Relaxed structures from a DFT study of a vacancy of N next to a vacancy of Si in Si3N4 (P63/m)

They can include metastable forms and reference structures, such as a clean host or a free molecule. Learned potentials proposed many of the starting structures, and made any amorphous part.

A periodic cell (N95Si71, net moment 1 μB), relaxed in HSE06:
166
Lattice="0 -13.1593 0 11.3963 -6.5797 0 -3.7988 6.5797 11.6104" pbc="T T T"
N 8.612 -15.328 0.728
Si 5.384 -14.694 0.718
Si 10.015 -14.321 0.716
N 5.163 -12.97 0.704
N 1.357 -11.19 0.721
N 8.988 -11.193 0.723
Si -0.226 -10.483 0.721
Si 7.404 -10.487 0.713
N 0.002 -8.772 0.722
N 4.836 -8.789 0.712
Si 1.594 -8.1 0.718
Si 9.165 -8.086 0.725
N 1.413 -6.375 0.724
N 9.035 -6.371 0.725
N 5.171 -4.559 0.721
Si 3.595 -3.901 0.724
N 1.032 -2.177 0.714
N 3.79 -2.184 0.73
Si 2.427 -1.142 0.719
N 7.607 -8.794 0.811
Si 6.214 -7.699 0.8
Si 5.091 -12.04 2.144
Si 9.841 -11.662 2.139
N 6.583 -11.098 2.144
N 6.251 -6.738 2.102
Si 8.919 -5.386 2.145
N 10.358 -17.555 2.171
Si 7.8 -15.817 2.181
N 6.228 -15.087 2.177
N 2.382 -13.353 2.176
N 9.995 -13.37 2.174
Si 2.18 -11.628 2.175
N 3.772 -10.963 2.159
Si 4.023 -9.234 2.161
N 2.433 -8.535 2.17
N 10.078 -8.532 2.167
Si 1.41 -5.441 2.176
Si 5.994 -5.129 2.183
N 0.014 -4.401 2.187
N 2.768 -4.38 2.18
N 7.578 -4.351 2.191
Si 0.272 -2.712 2.151
N 8.61 -15.299 3.63
Si 5.384 -14.69 3.629
Si 10.027 -14.318 3.628
N 5.204 -12.944 3.627
N 1.347 -11.193 3.631
N 8.977 -11.226 3.625
Si 7.321 -11.112 3.626
Si -0.239 -10.482 3.63
N 4.859 -8.98 3.629
N 0.006 -8.772 3.628
Si 1.604 -8.107 3.628
Si 9.746 -7.813 3.628
N 1.417 -6.381 3.627
N 9.07 -6.323 3.63
N 5.175 -4.578 3.629
Si 3.612 -3.91 3.629
N 3.787 -2.18 3.629
N 0.992 -2.138 3.627
Si 2.426 -1.135 3.629
Si 5.091 -12.041 5.111
Si 2.18 -11.629 5.088
N 6.582 -11.098 5.107
N 3.772 -10.964 5.098
Si 4.023 -9.235 5.097
N 2.434 -8.535 5.085
N -1.401 -6.789 5.082
Si 1.409 -5.441 5.078
Si 8.921 -5.385 5.116
Si -1.556 -5.082 5.11
Si 5.994 -5.129 5.075
N 0.014 -4.401 5.065
N 2.769 -4.382 5.079
N 7.579 -4.35 5.072
Si 0.271 -2.712 5.102
Si 7.8 -2.657 5.078
N -1.319 -1.952 5.09
N 6.228 -1.929 5.081
N 2.382 -0.195 5.081
N -1.038 2.185 5.089
N 6.249 -6.737 5.155
N 7.606 -8.793 6.444
N 8.612 -15.323 6.533
N 5.166 -12.973 6.55
N 1.359 -11.192 6.542
N 8.985 -11.19 6.525
Si -0.222 -10.483 6.539
Si 7.4 -10.485 6.537
N 0.003 -8.77 6.534
N 4.837 -8.791 6.546
Si 1.596 -8.099 6.536
Si 9.164 -8.085 6.532
Si -1.379 -7.74 6.539
Si 6.211 -7.699 6.456
N 1.41 -6.375 6.53
N 9.035 -6.368 6.537
N 5.173 -4.558 6.539
Si 3.596 -3.903 6.536
N 1.033 -2.179 6.539
N 3.79 -2.187 6.53
Si 5.383 -1.537 6.54
Si 2.427 -1.143 6.539
Si 5.168 -12.011 7.993
N 3.793 -10.973 7.992
N 6.584 -11 7.972
Si 4.02 -9.257 7.986
N 2.431 -8.55 7.984
N -1.408 -6.785 7.984
N 6.189 -6.81 7.994
Si 1.383 -5.425 7.98
Si -1.587 -5.065 7.99
Si 6.002 -5.091 7.955
N -0.002 -4.388 7.969
N 2.775 -4.403 7.984
N 7.596 -4.396 7.982
Si 0.208 -2.674 7.986
Si 7.805 -2.684 7.979
N -1.38 -1.974 7.968
N 6.227 -1.967 7.988
N 2.383 -0.207 7.985
Si -2.419 1.154 7.992
Si 2.202 1.516 7.998
N -1.024 2.184 7.992
Si 7.381 -10.488 9.429
N 0.001 -8.771 9.438
N 4.82 -8.773 9.445
N 7.599 -8.779 9.419
Si 1.594 -8.102 9.432
Si -1.381 -7.736 9.434
Si 6.211 -7.74 9.424
N 1.405 -6.376 9.426
N -2.43 -4.611 9.43
N 5.175 -4.622 9.426
Si 3.595 -3.917 9.43
N 1.016 -2.185 9.426
N 3.799 -2.203 9.444
Si -2.21 -1.524 9.43
Si 5.387 -1.526 9.438
Si 2.415 -1.158 9.442
N -2.381 0.2 9.438
N 5.214 0.198 9.437
N 1.371 1.962 9.446
Si -0.206 2.671 9.442
N -2.786 4.407 9.431
Si 5.173 -12.008 10.881
N 3.794 -10.979 10.895
N 6.572 -10.982 10.878
Si 4.007 -9.267 10.89
N 2.431 -8.541 10.883
N -1.42 -6.78 10.881
N 6.194 -6.792 10.885
Si 1.372 -5.428 10.872
Si -1.596 -5.056 10.882
Si 6.013 -5.073 10.864
N -0.005 -4.39 10.873
N 2.788 -4.421 10.889
N 7.599 -4.389 10.89
Si 0.22 -2.673 10.885
Si 7.806 -2.676 10.876
N -1.372 -1.975 10.879
N 6.219 -1.975 10.898
N 2.391 -0.23 10.874
Si -2.413 1.154 10.883
Si 2.199 1.489 10.913
N -1.026 2.184 10.887

A periodic cell (N95Si71, charge -1), relaxed in HSE06:
166
Lattice="0 -13.1593 0 11.3963 -6.5797 0 -3.7988 6.5797 11.6104" pbc="T T T"
N 8.75 -15.313 0.739
Si 5.406 -14.714 0.714
Si 10.062 -14.154 0.717
N 5.242 -12.984 0.722
N 8.976 -11.132 0.722
N 1.537 -10.831 0.729
Si 7.395 -10.437 0.72
Si 1.622 -9.042 0.712
N 4.868 -8.78 0.726
N 7.627 -8.721 0.727
N 0.414 -7.811 0.716
Si 6.234 -7.708 0.725
N 1.122 -6.496 0.722
N 5.187 -4.591 0.736
Si 3.574 -3.94 0.732
N 1.028 -2.176 0.73
N 3.792 -2.21 0.725
Si 2.422 -1.139 0.721
Si 9.225 -8.028 0.753
N 9.137 -6.299 0.802
N 2.36 -13.32 2.147
Si 7.859 -15.803 2.166
N 6.251 -15.142 2.167
N 9.888 -13.296 2.21
Si 5.219 -12.038 2.176
Si 2.222 -11.569 2.163
Si 9.777 -11.582 2.19
N 3.859 -10.999 2.213
N 6.598 -10.978 2.17
Si 4.087 -9.292 2.194
N 2.469 -8.698 2.194
N 10.037 -8.543 2.197
N 6.203 -6.761 2.177
Si 1.3 -5.508 2.177
Si 6.07 -5.031 2.169
N 2.748 -4.5 2.154
N -0.01 -4.379 2.195
N 7.681 -4.357 2.188
Si 0.219 -2.672 2.181
Si 9.138 -5.335 2.269
Si -0.369 -10.594 3.538
N -0.071 -8.849 3.471
N 8.609 -15.324 3.645
Si 5.393 -14.705 3.62
Si 10.001 -14.304 3.612
N 5.223 -12.979 3.632
N 1.294 -11.22 3.592
Si 7.374 -10.472 3.637
N 7.598 -8.762 3.63
N 4.84 -8.743 3.642
Si 1.551 -8.189 3.564
Si 9.194 -8.102 3.644
Si 6.232 -7.711 3.627
N 1.358 -6.451 3.623
N 5.188 -4.592 3.608
Si 3.573 -3.938 3.595
N 1.027 -2.173 3.627
N 3.785 -2.208 3.585
Si 2.415 -1.135 3.604
N 8.966 -11.147 3.652
N 9.014 -6.385 3.666
Si 5.159 -12.012 5.082
Si 2.163 -11.635 5.053
N 3.768 -10.971 5.057
N 6.561 -10.986 5.076
Si 3.99 -9.254 5.069
N 2.384 -8.583 5.051
N -1.397 -6.789 5.075
N 6.189 -6.773 5.078
Si 1.374 -5.466 5.064
Si 8.963 -5.44 5.113
Si -1.586 -5.058 5.081
Si 6 -5.052 5.071
N 0.012 -4.401 5.068
N 2.782 -4.442 5.054
N 7.591 -4.389 5.092
Si 0.218 -2.682 5.077
Si 7.802 -2.677 5.088
N -1.368 -1.981 5.095
N 6.214 -1.983 5.084
N 2.384 -0.201 5.063
N -1.043 2.162 5.108
N 8.606 -15.325 6.537
N 5.193 -12.952 6.539
N 1.358 -11.194 6.526
N 8.974 -11.193 6.525
Si -0.225 -10.492 6.534
Si 7.379 -10.496 6.533
N -0.016 -8.777 6.514
N 7.59 -8.776 6.528
N 4.794 -8.739 6.517
Si 1.58 -8.118 6.516
Si 9.186 -8.113 6.548
Si -1.386 -7.73 6.534
Si 6.211 -7.733 6.525
N 1.413 -6.393 6.526
N 5.164 -4.603 6.518
Si 3.577 -3.912 6.512
N 1.023 -2.179 6.524
N 3.79 -2.196 6.512
Si 5.383 -1.514 6.536
Si 2.416 -1.146 6.52
N 8.994 -6.389 6.555
Si 5.192 -11.999 8.012
N 3.799 -10.963 7.984
N 6.589 -10.986 7.966
Si 4.007 -9.251 7.979
N 2.407 -8.577 7.97
N -1.4 -6.779 7.986
N 6.182 -6.772 7.967
Si 1.38 -5.441 7.978
Si -1.598 -5.049 7.989
Si 6.004 -5.049 7.969
N 0.007 -4.393 7.973
N 2.775 -4.409 7.968
N 7.6 -4.385 7.987
Si 0.217 -2.677 7.979
Si 7.806 -2.666 7.992
N -1.366 -1.973 7.993
N 6.223 -1.962 7.988
N 2.384 -0.194 7.968
Si -2.425 1.141 7.999
Si 2.207 1.531 7.979
N -1.026 2.169 7.998
N 4.808 -8.721 9.411
Si 1.609 -8.13 9.444
Si 6.214 -7.716 9.426
N 1.438 -6.4 9.427
N -2.421 -4.582 9.423
N 5.169 -4.561 9.403
Si 3.58 -3.887 9.415
N 1.056 -2.174 9.411
N 3.801 -2.182 9.428
Si 5.389 -1.497 9.446
Si 2.438 -1.13 9.425
N -2.399 0.177 9.439
N 1.366 1.975 9.438
N -2.776 4.419 9.44
Si 7.343 -10.487 9.491
N -0.009 -8.778 9.473
N 7.593 -8.751 9.463
Si -1.381 -7.707 9.451
Si -2.203 -1.554 9.469
N 5.176 0.203 9.455
Si -0.232 2.653 9.461
N 6.509 -10.886 10.827
N 6.093 -6.714 10.84
Si 5.269 -11.937 10.911
N 3.803 -10.971 10.92
Si 4.101 -9.28 10.892
N 2.474 -8.57 10.892
N -1.443 -6.734 10.908
Si 1.421 -5.455 10.881
Si -1.586 -4.981 10.88
Si 5.981 -5.001 10.863
N 0.062 -4.418 10.856
N 2.8 -4.396 10.881
N 7.586 -4.365 10.866
Si 0.294 -2.712 10.86
Si 7.808 -2.655 10.889
N -1.318 -2.101 10.855
N 6.232 -1.941 10.9
N 2.381 -0.19 10.882
Si -2.492 1.094 10.887
Si 2.224 1.539 10.888
N -1.045 2.096 10.917

A periodic cell (N95Si71, charge -3), relaxed in HSE06:
166
Lattice="0 -13.1593 0 11.3963 -6.5797 0 -3.7988 6.5797 11.6104" pbc="T T T"
N 8.617 -15.326 0.727
Si 5.368 -14.677 0.729
Si 10.028 -14.301 0.738
N 5.154 -12.983 0.716
N 1.364 -11.2 0.726
N 8.966 -11.187 0.723
Si -0.209 -10.48 0.731
N 0.015 -8.769 0.733
N 7.596 -8.764 0.723
N 4.795 -8.699 0.708
Si 1.618 -8.106 0.745
Si 9.17 -8.099 0.726
Si 6.226 -7.739 0.723
N 1.417 -6.381 0.726
N 9.02 -6.366 0.72
N 5.174 -4.638 0.731
Si 3.588 -3.928 0.734
N 0.983 -2.154 0.734
N 3.78 -2.215 0.727
Si 2.406 -1.159 0.733
Si 7.352 -10.505 0.779
N 6.408 -10.876 2.034
N 0.004 -4.378 2.131
N 10.369 -17.547 2.178
Si 7.803 -15.824 2.18
N 6.211 -15.138 2.177
N 2.365 -13.373 2.18
N 10.001 -13.36 2.171
Si 5.214 -11.961 2.175
Si 2.198 -11.642 2.187
Si 9.752 -11.604 2.24
N 3.76 -10.976 2.194
Si 4.095 -9.287 2.192
N 2.471 -8.55 2.189
N 9.955 -8.55 2.191
N 6.259 -6.805 2.181
Si 1.355 -5.42 2.177
Si 8.982 -5.431 2.183
Si 6.024 -5.092 2.184
N 2.786 -4.426 2.179
N 7.601 -4.383 2.175
Si 0.155 -2.671 2.187
N 8.618 -15.325 3.629
Si 5.377 -14.647 3.628
Si 10.024 -14.283 3.63
N 5.186 -12.951 3.629
N 1.336 -11.211 3.63
N 9.037 -11.125 3.629
Si -0.221 -10.471 3.631
N 0.012 -8.763 3.632
N 4.914 -8.733 3.629
Si 8.988 -8.17 3.627
Si 1.619 -8.101 3.63
Si 6.437 -7.825 3.628
N 1.4 -6.374 3.629
N 9.027 -6.372 3.628
N 5.176 -4.636 3.626
Si 3.594 -3.921 3.626
N 0.985 -2.167 3.627
N 3.789 -2.204 3.627
Si 2.401 -1.165 3.628
Si -1.643 -5.024 5.019
Si 5.213 -11.961 5.082
Si 2.197 -11.642 5.072
N 3.759 -10.976 5.07
Si 4.093 -9.286 5.067
N 2.469 -8.551 5.072
N -1.395 -6.78 5.089
N 6.26 -6.806 5.074
Si 1.357 -5.419 5.082
Si 8.981 -5.432 5.072
Si 6.024 -5.092 5.069
N 0.005 -4.378 5.125
N 2.787 -4.427 5.071
N 7.601 -4.383 5.079
Si 0.157 -2.671 5.068
Si 7.804 -2.665 5.077
N -1.441 -1.971 5.062
N 6.213 -1.976 5.08
N 2.364 -0.214 5.076
N -1.028 2.192 5.087
N 6.408 -10.877 5.221
N 8.619 -15.329 6.533
N 5.151 -12.981 6.542
N 1.36 -11.201 6.535
N 8.967 -11.188 6.535
Si -0.212 -10.479 6.533
Si 7.353 -10.507 6.475
N 0.013 -8.77 6.534
N 7.596 -8.765 6.528
Si 1.615 -8.104 6.515
Si 9.171 -8.103 6.528
Si -1.37 -7.72 6.523
Si 6.226 -7.74 6.531
N 1.416 -6.381 6.532
N 9.023 -6.368 6.535
N 5.177 -4.637 6.52
Si 3.59 -3.928 6.517
N 0.984 -2.152 6.52
N 3.782 -2.214 6.525
Si 5.369 -1.516 6.528
Si 2.407 -1.159 6.522
N 4.793 -8.699 6.551
Si 5.204 -11.995 7.958
N 3.805 -10.96 7.983
N 6.601 -10.988 8.019
Si 4.011 -9.244 7.981
N 2.418 -8.556 7.989
N -1.404 -6.785 7.987
N 6.205 -6.783 7.989
Si 1.378 -5.43 7.985
Si -1.601 -5.053 7.964
Si 6.015 -5.065 7.981
N 0.002 -4.388 7.996
N 2.786 -4.416 7.968
N 7.604 -4.384 7.975
Si 0.203 -2.674 7.976
Si 7.807 -2.668 7.979
N -1.378 -1.965 7.984
N 6.22 -1.976 7.979
N 2.382 -0.206 7.977
Si -2.416 1.154 7.981
Si 2.218 1.52 7.975
N -1.019 2.181 7.989
Si 7.397 -10.494 9.438
N -0.005 -8.774 9.44
N 7.599 -8.773 9.443
N 4.809 -8.738 9.44
Si 1.586 -8.093 9.436
Si -1.382 -7.728 9.436
Si 6.222 -7.731 9.438
N 1.407 -6.374 9.438
N -2.409 -4.608 9.444
N 5.185 -4.609 9.424
Si 3.595 -3.915 9.424
N 1.014 -2.166 9.425
N 3.8 -2.193 9.417
Si -2.211 -1.523 9.436
Si 5.385 -1.51 9.428
Si 2.421 -1.155 9.427
N -2.386 0.205 9.433
N 5.208 0.212 9.43
N 1.375 1.967 9.433
Si -0.209 2.672 9.438
N -2.785 4.409 9.436
N 2.803 -4.41 10.845
Si 5.187 -12.002 10.88
N 3.802 -10.962 10.885
N 6.582 -10.976 10.894
Si 4.008 -9.246 10.89
N 2.415 -8.562 10.888
N -1.417 -6.788 10.889
N 6.199 -6.783 10.886
Si 1.407 -5.418 10.91
Si -1.576 -5.058 10.892
Si 5.993 -5.055 10.905
N 0.012 -4.383 10.895
N 7.597 -4.387 10.869
Si 0.217 -2.669 10.887
Si 7.797 -2.672 10.889
N -1.374 -1.973 10.883
N 6.219 -1.962 10.879
N 2.4 -0.203 10.874
Si -2.428 1.149 10.889
Si 2.216 1.515 10.884
N -1.017 2.163 10.886

A periodic cell (N95Si71, net moment 1 μB), relaxed in DD-r2SCAN (24.8% exact exchange):
166
Lattice="0 -13.1054 0 11.3496 -6.5527 0 -3.7832 6.5527 11.5686" pbc="T T T"
N 8.579 -15.266 0.726
Si 5.364 -14.631 0.716
Si 9.976 -14.264 0.714
N 5.146 -12.914 0.702
N 1.358 -11.145 0.718
N 8.956 -11.148 0.721
Si -0.218 -10.44 0.718
Si 7.379 -10.445 0.712
N 4.818 -8.756 0.707
N 0.006 -8.736 0.72
Si 1.59 -8.063 0.715
Si 9.13 -8.051 0.723
N 1.411 -6.347 0.721
N 9.001 -6.342 0.723
N 5.156 -4.54 0.718
Si 3.588 -3.886 0.722
N 1.028 -2.169 0.712
N 3.777 -2.175 0.728
Si 2.418 -1.14 0.716
N 7.579 -8.759 0.808
Si 6.189 -7.669 0.799
Si 5.077 -11.99 2.137
Si 9.806 -11.615 2.132
N 6.562 -11.051 2.139
Si 4.005 -9.2 2.147
N 6.219 -6.712 2.093
Si 8.889 -5.361 2.138
Si 0.271 -2.7 2.145
N 10.322 -17.482 2.164
Si 7.769 -15.752 2.174
N 6.204 -15.024 2.169
N 2.373 -13.301 2.169
N 9.958 -13.316 2.167
Si 2.175 -11.584 2.168
N 3.761 -10.92 2.153
N 2.427 -8.498 2.162
N 10.037 -8.496 2.162
Si 1.41 -5.417 2.169
Si 5.974 -5.11 2.177
N 0.018 -4.382 2.178
N 2.764 -4.362 2.172
N 7.551 -4.333 2.183
N 8.577 -15.237 3.617
Si 5.364 -14.629 3.616
Si 9.988 -14.261 3.615
N 5.18 -12.891 3.614
N 8.947 -11.176 3.612
N 1.348 -11.148 3.618
Si 7.3 -11.055 3.613
Si -0.231 -10.439 3.617
N 4.839 -8.954 3.616
N 0.011 -8.735 3.615
Si 1.601 -8.07 3.615
Si 9.693 -7.783 3.615
N 1.415 -6.352 3.614
N 9.033 -6.294 3.618
N 5.161 -4.556 3.617
Si 3.603 -3.894 3.617
N 3.775 -2.172 3.616
N 0.994 -2.137 3.614
Si 2.418 -1.134 3.616
N 0.017 -4.382 5.047
Si 5.077 -11.991 5.092
Si 2.175 -11.585 5.07
N 6.561 -11.051 5.087
N 3.761 -10.92 5.078
Si 4.006 -9.201 5.085
N 2.428 -8.498 5.067
N -1.392 -6.762 5.064
N 6.218 -6.711 5.139
Si 1.409 -5.416 5.06
Si 8.89 -5.36 5.097
Si -1.545 -5.061 5.092
Si 5.974 -5.11 5.056
N 2.764 -4.364 5.061
N 7.552 -4.332 5.054
Si 0.27 -2.7 5.083
Si 7.769 -2.646 5.06
N -1.314 -1.942 5.069
N 6.203 -1.92 5.063
N 2.374 -0.197 5.062
N -1.027 2.178 5.07
N 7.579 -8.757 6.421
Si 6.188 -7.669 6.432
N 8.578 -15.262 6.51
N 5.149 -12.917 6.526
N 1.36 -11.147 6.519
N 8.953 -11.146 6.502
Si -0.215 -10.441 6.516
Si 7.375 -10.443 6.513
N 4.819 -8.758 6.525
N 0.007 -8.734 6.509
Si 1.592 -8.063 6.513
Si 9.129 -8.049 6.508
Si -1.372 -7.71 6.516
N 1.408 -6.346 6.507
N 9.001 -6.34 6.513
N 5.158 -4.54 6.516
Si 3.588 -3.888 6.512
N 1.028 -2.172 6.514
N 3.777 -2.178 6.507
Si 5.363 -1.528 6.517
Si 2.418 -1.141 6.516
N 6.562 -10.954 7.943
Si 5.982 -5.072 7.927
N 0.001 -4.371 7.94
N -1.374 -1.965 7.939
Si 5.152 -11.96 7.964
N 3.781 -10.929 7.964
Si 4.004 -9.219 7.959
N 2.423 -8.514 7.956
N -1.398 -6.759 7.955
N 6.167 -6.784 7.965
Si 1.382 -5.4 7.951
Si -1.576 -5.046 7.962
N 2.769 -4.383 7.955
N 7.569 -4.378 7.954
Si 0.207 -2.663 7.957
Si 7.773 -2.672 7.951
N 6.203 -1.958 7.96
N 2.377 -0.209 7.956
Si -2.403 1.151 7.963
Si 2.197 1.507 7.97
N -1.014 2.176 7.963
Si 7.357 -10.445 9.395
N 0.004 -8.735 9.404
N 4.801 -8.738 9.412
N 7.571 -8.743 9.385
Si 1.59 -8.066 9.399
Si -1.374 -7.707 9.401
Si 6.188 -7.71 9.39
N 1.403 -6.348 9.392
N -2.415 -4.594 9.396
N 5.159 -4.603 9.392
Si 3.586 -3.901 9.396
N 1.013 -2.177 9.391
N 3.787 -2.194 9.411
Si -2.198 -1.515 9.396
Si 5.367 -1.517 9.404
Si 2.407 -1.155 9.409
N -2.368 0.202 9.404
N 5.196 0.199 9.403
N 1.371 1.954 9.411
Si -0.199 2.659 9.408
N -2.773 4.388 9.397
Si 5.157 -11.957 10.843
N 6.551 -10.936 10.839
N 2.422 -8.506 10.844
N -1.411 -6.755 10.842
N 6.173 -6.766 10.846
Si 1.372 -5.404 10.833
Si 5.992 -5.054 10.825
Si -1.585 -5.038 10.843
N -0.002 -4.373 10.833
Si 0.219 -2.662 10.843
Si 7.774 -2.664 10.837
N -1.365 -1.966 10.84
N 2.384 -0.231 10.835
Si -2.398 1.152 10.844
N -1.017 2.176 10.848
N 3.782 -10.934 10.856
Si 3.991 -9.228 10.851
N 2.782 -4.401 10.85
N 7.571 -4.371 10.851
N 6.194 -1.965 10.86
Si 2.195 1.481 10.874

A periodic cell (N95Si71, charge -1), relaxed in DD-r2SCAN (24.8% exact exchange):
166
Lattice="0 -13.1054 0 11.3496 -6.5527 0 -3.7832 6.5527 11.5686" pbc="T T T"
N 8.709 -15.253 0.738
Si 5.381 -14.65 0.714
Si 10.015 -14.099 0.716
N 5.218 -12.928 0.722
N 8.941 -11.087 0.721
N 1.533 -10.788 0.729
Si 7.366 -10.397 0.72
Si 1.611 -9.005 0.711
N 4.845 -8.744 0.726
N 7.595 -8.687 0.727
N 0.405 -7.786 0.715
Si 6.206 -7.679 0.724
N 1.119 -6.467 0.721
N 5.168 -4.574 0.735
Si 3.562 -3.925 0.731
N 1.021 -2.17 0.729
N 3.775 -2.201 0.724
Si 2.408 -1.137 0.72
Si 9.184 -7.995 0.752
N 9.096 -6.274 0.801
N 2.349 -13.269 2.141
N 2.738 -4.481 2.148
Si 7.823 -15.738 2.161
N 6.221 -15.079 2.162
N 9.845 -13.245 2.204
Si 5.197 -11.986 2.171
Si 2.212 -11.526 2.157
Si 9.737 -11.538 2.185
N 3.842 -10.953 2.207
N 6.572 -10.933 2.165
Si 4.065 -9.253 2.188
N 2.455 -8.66 2.188
N 9.993 -8.509 2.191
N 6.177 -6.736 2.171
Si 1.297 -5.484 2.171
Si 6.045 -5.014 2.164
N -0.011 -4.362 2.189
N 7.648 -4.34 2.183
Si 0.214 -2.662 2.175
Si 9.101 -5.312 2.261
Si -0.363 -10.551 3.527
N -0.072 -8.812 3.462
N 8.569 -15.261 3.635
Si 5.368 -14.642 3.609
Si 9.955 -14.248 3.601
N 5.2 -12.924 3.621
N 1.291 -11.175 3.581
N 8.93 -11.103 3.641
Si 7.346 -10.43 3.627
N 4.816 -8.708 3.631
N 7.566 -8.727 3.619
Si 1.543 -8.152 3.553
Si 9.154 -8.066 3.633
Si 6.204 -7.683 3.616
N 1.351 -6.422 3.612
N 5.168 -4.575 3.597
Si 3.561 -3.923 3.585
N 1.02 -2.167 3.615
N 3.768 -2.199 3.574
Si 2.402 -1.134 3.593
N 8.976 -6.356 3.655
Si 2.155 -11.591 5.038
N 3.752 -10.927 5.041
N 2.372 -8.547 5.035
Si 1.369 -5.441 5.048
N 2.772 -4.423 5.038
N 2.374 -0.203 5.047
Si 5.139 -11.961 5.066
N 6.535 -10.939 5.06
Si 3.97 -9.216 5.053
N -1.393 -6.764 5.059
N 6.163 -6.748 5.062
Si 8.927 -5.416 5.096
Si -1.58 -5.04 5.065
Si 5.976 -5.034 5.055
N 0.011 -4.383 5.053
N 7.559 -4.371 5.075
Si 0.213 -2.67 5.061
Si 7.766 -2.665 5.072
N -1.366 -1.972 5.078
N 6.184 -1.974 5.068
N -1.037 2.155 5.09
N 8.568 -15.263 6.515
N 5.171 -12.897 6.518
N 1.353 -11.15 6.504
N 8.938 -11.148 6.504
Si -0.222 -10.45 6.512
Si 7.351 -10.454 6.513
N -0.017 -8.742 6.493
N 4.771 -8.705 6.496
N 7.558 -8.741 6.507
Si 1.571 -8.082 6.495
Si 9.146 -8.077 6.527
Si -1.384 -7.7 6.512
Si 6.183 -7.703 6.504
N 1.406 -6.364 6.504
N 8.956 -6.361 6.533
N 5.144 -4.586 6.497
Si 3.564 -3.897 6.49
N 1.016 -2.171 6.503
N 3.773 -2.187 6.491
Si 5.358 -1.506 6.515
Si 2.404 -1.144 6.498
N 6.563 -10.94 7.94
N 2.394 -8.54 7.943
N 6.155 -6.747 7.941
Si 5.979 -5.032 7.942
N 0.006 -4.375 7.946
N 2.765 -4.39 7.941
N 2.374 -0.196 7.942
Si 5.171 -11.949 7.985
N 3.782 -10.919 7.957
Si 3.987 -9.214 7.952
N -1.396 -6.755 7.959
Si 1.375 -5.417 7.951
Si -1.591 -5.031 7.962
N 7.567 -4.367 7.959
Si 0.212 -2.665 7.952
Si 7.77 -2.655 7.965
N -1.364 -1.964 7.966
N 6.194 -1.954 7.962
Si -2.414 1.138 7.972
Si 2.198 1.521 7.952
N -1.021 2.161 7.971
N -0.011 -8.742 9.44
N 4.785 -8.689 9.379
N 7.561 -8.715 9.43
Si 1.599 -8.094 9.411
Si -1.379 -7.678 9.419
Si 6.185 -7.687 9.394
N 1.43 -6.371 9.395
N -2.408 -4.563 9.391
N 5.149 -4.543 9.371
Si 3.567 -3.872 9.383
N 1.048 -2.167 9.38
N 3.784 -2.173 9.396
Si -2.196 -1.544 9.437
Si 5.365 -1.489 9.415
Si 2.425 -1.128 9.393
N -2.39 0.178 9.406
N 5.153 0.204 9.423
N 1.362 1.965 9.406
Si -0.229 2.641 9.427
N -2.768 4.399 9.408
Si 7.317 -10.445 9.459
N 6.488 -10.847 10.789
N 6.065 -6.689 10.803
Si 1.415 -5.43 10.844
Si -1.581 -4.965 10.844
Si 5.956 -4.984 10.826
N 0.06 -4.399 10.819
N 2.79 -4.378 10.844
N 7.554 -4.349 10.829
Si 0.288 -2.7 10.822
N -1.316 -2.091 10.818
N 2.372 -0.192 10.845
Si -2.48 1.09 10.85
Si 5.248 -11.888 10.875
N 3.787 -10.925 10.882
Si 4.076 -9.239 10.855
N 2.459 -8.533 10.854
N -1.439 -6.71 10.87
Si 7.772 -2.646 10.851
N 6.203 -1.933 10.863
Si 2.216 1.53 10.851
N -1.039 2.089 10.879
